Relaxed crystal structures

LiY2Si2 (P4/mbm), relaxed in r2SCAN:
{"group": "P4/mbm", "cell": {"a": 7.215, "c": 4.147}, "sites": [["Li", "2a", 0, 0, 0], ["Y", "4h", 0.1787, 0.6787, 0.5], ["Si", "4g", 0.3825, 0.8825, 0]]}

Sm2MgCu2 (P4/mbm), relaxed in r2SCAN:
{"group": "P4/mbm", "cell": {"a": 7.758, "c": 3.723}, "sites": [["Sm", "4g", 0.1705, 0.6705, 0], ["Mg", "2b", 0, 0, 0.5], ["Cu", "4h", 0.3791, 0.8791, 0.5]]}

U2Co2Al (P4/mbm), relaxed in r2SCAN:
{"group": "P4/mbm", "cell": {"a": 6.924, "c": 3.583}, "sites": [["U", "4g", 0.1668, 0.6668, 0], ["Co", "4h", 0.3574, 0.8574, 0.5], ["Al", "2b", 0, 0, 0.5]]}

Sc2MgSi2 (P4/mbm), relaxed in r2SCAN:
{"group": "P4/mbm", "cell": {"a": 6.882, "c": 3.935}, "sites": [["Sc", "4g", 0.1772, 0.6772, 0], ["Mg", "2b", 0, 0, 0.5], ["Si", "4h", 0.3795, 0.8795, 0.5]]}
